Relaxed structures: R-3m RbSmO2(10-14) on Fd-3m La2Zr2O7(110)

3 cells of RbSmO2(10-14) on 1 of La2Zr2O7(110), with [20-2-1] along [1-10]; the film is strained by +0.6% and −1.0% in the plane and +0.4% along its normal. The learned potential PET-MAD placed the film on the substrate, for up to three pairs of terminations. DFT then relaxed up to 6 Å on each side of the interface, with the rest of the substrate held and the rest of the film rigid, and the same atoms of each slab alone.

The interface (20 La, 112 O, 21 Rb, 21 Sm and 20 Zr atoms), relaxed in r2SCAN+rVV10:
194
Lattice="7.6252 0 0 0 10.7837 0 0 0 50.4" pbc="T T F"
O 1.7 8.136 6.572
O 5.925 8.134 6.578
La 3.809 9.623 6.8
Zr 0 9.255 6.898
O 1.493 0.008 7.125
O 6.132 0.007 7.124
O 3.814 0.68 8.445
La 1.927 6.744 8.578
La 5.697 6.744 8.572
O 3.81 8.34 8.611
Zr 1.81 1.202 8.741
Zr 5.815 1.199 8.74
O 0 2.134 8.666
O 3.813 5.228 8.655
O 0 5.549 8.724
O 0.003 8.571 8.731
O 2.254 2.711 10.117
O 5.368 2.712 10.113
O 1.597 10.747 10.263
O 6.027 10.748 10.265
Zr 3.811 4.118 10.424
La 7.624 4.053 10.418
Zr 0 9.361 10.644
La 3.812 9.314 10.653
O 2.242 5.39 10.928
O 5.381 5.387 10.933
O 1.597 8.108 10.905
O 6.028 8.105 10.901
O 3.813 0 12.463
La 1.906 1.348 12.463
La 5.719 1.348 12.463
O 0 2.696 12.463
O 3.813 3.158 12.463
O 0 5.854 12.463
Zr 1.906 6.74 12.463
Zr 5.719 6.74 12.463
O 3.813 7.626 12.463
O 0 10.322 12.463
O 2.233 5.392 14.043
O 5.392 5.392 14.043
O 1.579 8.088 14.043
O 6.046 8.088 14.043
La 0 4.044 14.369
Zr 3.813 4.044 14.369
Zr 0 9.436 14.369
La 3.813 9.436 14.369
O 1.579 0 14.696
O 6.046 0 14.696
O 2.233 2.696 14.696
O 5.392 2.696 14.696
O 3.813 0.462 16.276
Zr 1.906 1.348 16.276
Zr 5.719 1.348 16.276
O 0 2.234 16.276
O 3.813 4.93 16.276
O 0 5.392 16.276
La 1.906 6.74 16.276
La 5.719 6.74 16.276
O 3.813 8.088 16.276
O 0 8.55 16.276
O 1.579 0 17.855
O 6.046 0 17.855
O 2.233 2.696 17.855
O 5.392 2.696 17.855
La 0 4.044 18.182
Zr 3.813 4.044 18.182
Zr 0 9.436 18.182
La 3.813 9.436 18.182
O 2.233 5.392 18.509
O 5.392 5.392 18.509
O 1.579 8.088 18.509
O 6.046 8.088 18.509
O 3.813 0 20.088
La 1.906 1.348 20.088
La 5.719 1.348 20.088
O 0 2.696 20.088
O 3.813 3.158 20.088
O 0 5.854 20.088
Zr 1.906 6.74 20.088
Zr 5.719 6.74 20.088
O 3.813 7.626 20.088
O 0 10.322 20.088
O 2.253 5.396 21.632
O 1.587 8.104 21.643
O 6.046 8.114 21.616
O 5.38 5.396 21.656
La 3.841 9.305 21.881
Zr 7.62 9.37 21.975
La 0.002 4.056 22.128
Zr 3.813 4.106 22.152
O 1.651 10.736 22.306
O 2.213 2.715 22.402
O 6.018 10.761 22.383
O 5.413 2.72 22.46
Zr 1.841 1.218 23.802
La 1.912 6.815 23.836
O 3.853 8.246 23.844
O 7.584 8.558 23.826
Zr 5.824 1.253 23.886
O 3.776 5.135 23.934
O 0.04 5.443 23.942
La 5.716 6.731 23.929
O 0.03 2.183 24.012
O 3.82 0.921 24.257
O 1.475 0.033 25.429
O 6.1 0.082 25.595
O 1.773 8.125 25.822
Zr 0.052 9.309 25.812
La 3.806 9.551 25.808
O 5.855 8.056 25.894
Rb 1.214 4.047 26.36
O 7.48 9.426 27.822
O 7.303 2.341 28.006
O 7.27 5.752 27.978
Sm 5.949 0.587 28.11
Rb 2.011 0.825 28.077
O 4.256 9.489 28.139
Rb 2.004 7.216 28.24
Sm 5.894 7.505 28.152
Sm 5.781 4.047 28.251
O 4.359 2.184 28.367
O 4.351 5.874 28.428
O 5.754 0.423 30.409
O 5.721 4.038 30.485
O 5.734 7.686 30.479
Sm 4.161 2.242 30.712
Rb 0.439 2.312 30.706
Rb 0.426 5.744 30.719
Sm 4.17 5.847 30.743
Rb 0.441 9.43 30.666
Sm 4.188 9.446 30.673
O 2.683 0.45 30.95
O 2.703 4.043 31.004
O 2.692 7.655 30.972
O 4.074 2.303 33.096
O 4.074 5.897 33.096
O 4.074 9.492 33.096
Sm 2.59 0.422 33.328
Rb 6.4 0.424 33.33
Sm 2.59 4.017 33.328
Rb 6.4 4.018 33.33
Sm 2.59 7.611 33.328
Rb 6.4 7.613 33.33
O 1.101 2.137 33.56
O 1.101 5.731 33.56
O 1.101 9.326 33.56
O 2.434 0.505 35.72
O 2.434 4.1 35.72
O 2.434 7.695 35.72
Sm 0.949 2.219 35.952
Rb 4.76 2.221 35.954
Sm 0.949 5.814 35.952
Rb 4.76 5.815 35.954
Sm 0.949 9.408 35.952
Rb 4.76 9.41 35.954
O 7.086 0.34 36.184
O 7.086 3.934 36.184
O 7.086 7.529 36.184
O 0.793 2.303 38.344
O 0.793 5.897 38.344
O 0.793 9.492 38.344
Rb 3.119 0.424 38.578
Sm 6.934 0.422 38.576
Rb 3.119 4.018 38.578
Sm 6.934 4.017 38.576
Rb 3.119 7.613 38.578
Sm 6.934 7.611 38.576
O 5.445 2.137 38.808
O 5.445 5.731 38.808
O 5.445 9.326 38.808
O 6.844 0.389 40.854
O 6.844 3.983 40.854
O 6.844 7.578 40.854
Rb 1.478 2.189 41.123
Sm 5.408 2.183 41.131
Rb 1.478 5.784 41.123
Sm 5.408 5.778 41.131
Rb 1.478 9.378 41.123
Sm 5.408 9.372 41.131
O 3.884 0.388 41.34
O 3.884 3.982 41.34
O 3.884 7.577 41.34
O 5.259 2.178 43.384
O 5.259 5.773 43.384
O 5.259 9.367 43.384
Sm 3.692 0.389 43.494
Sm 3.692 3.984 43.494
Sm 3.692 7.578 43.494
O 2.339 2.182 43.745
O 2.339 5.776 43.745
O 2.339 9.371 43.745
Rb 7.542 0.384 44.007
Rb 7.542 3.979 44.007
Rb 7.542 7.573 44.007

The strained slab of R-3m RbSmO2(10-14) alone (42 O, 21 Rb and 21 Sm atoms), relaxed in r2SCAN+rVV10:
84
Lattice="7.6252 0 0 0 10.7837 0 0 0 30.24" pbc="T T F"
Rb 2.212 0.454 6.995
Rb 2.212 4.048 6.994
Rb 2.212 7.643 6.996
O 7.489 2.251 7.202
O 7.489 5.846 7.202
O 7.489 9.441 7.202
Sm 6.07 0.454 7.416
Sm 6.07 4.048 7.417
Sm 6.07 7.643 7.416
O 4.473 2.252 7.528
O 4.473 5.847 7.528
O 4.473 9.442 7.529
O 5.879 0.454 9.644
O 5.879 4.048 9.644
O 5.879 7.643 9.644
Rb 0.574 2.245 9.9
Sm 4.293 2.251 9.859
Rb 0.574 5.839 9.9
Sm 4.293 5.846 9.859
Rb 0.574 9.434 9.9
Sm 4.293 9.44 9.858
O 2.812 0.454 10.107
O 2.812 4.048 10.107
O 2.812 7.642 10.107
O 4.21 2.304 12.259
O 4.21 5.898 12.259
O 4.21 9.493 12.259
Sm 2.726 0.423 12.49
Rb 6.537 0.425 12.493
Sm 2.726 4.018 12.49
Rb 6.537 4.019 12.493
Sm 2.726 7.612 12.49
Rb 6.537 7.614 12.493
O 1.237 2.138 12.722
O 1.237 5.733 12.722
O 1.237 9.327 12.722
O 2.57 0.506 14.883
O 2.57 4.101 14.883
O 2.57 7.696 14.883
Sm 1.085 2.22 15.114
Rb 4.896 2.222 15.117
Sm 1.085 5.815 15.114
Rb 4.896 5.816 15.117
Sm 1.085 9.409 15.114
Rb 4.896 9.411 15.117
O 7.222 0.341 15.347
O 7.222 3.935 15.347
O 7.222 7.53 15.347
O 0.929 2.304 17.507
O 0.929 5.898 17.507
O 0.929 9.493 17.507
Rb 3.256 0.425 17.741
Sm 7.07 0.423 17.739
Rb 3.256 4.019 17.741
Sm 7.07 4.018 17.739
Rb 3.256 7.614 17.741
Sm 7.07 7.612 17.739
O 5.581 2.138 17.971
O 5.581 5.733 17.971
O 5.581 9.327 17.971
O 6.981 0.39 20.016
O 6.981 3.985 20.016
O 6.981 7.579 20.016
Rb 1.614 2.19 20.286
Sm 5.545 2.184 20.294
Rb 1.614 5.785 20.286
Sm 5.545 5.779 20.294
Rb 1.614 9.38 20.286
Sm 5.545 9.373 20.294
O 4.02 0.389 20.502
O 4.02 3.983 20.502
O 4.02 7.578 20.502
O 5.395 2.179 22.547
O 5.395 5.774 22.547
O 5.395 9.368 22.547
Sm 3.828 0.39 22.656
Sm 3.828 3.985 22.656
Sm 3.828 7.58 22.656
O 2.475 2.183 22.908
O 2.475 5.777 22.908
O 2.475 9.372 22.908
Rb 0.053 0.385 23.17
Rb 0.053 3.98 23.17
Rb 0.053 7.574 23.17
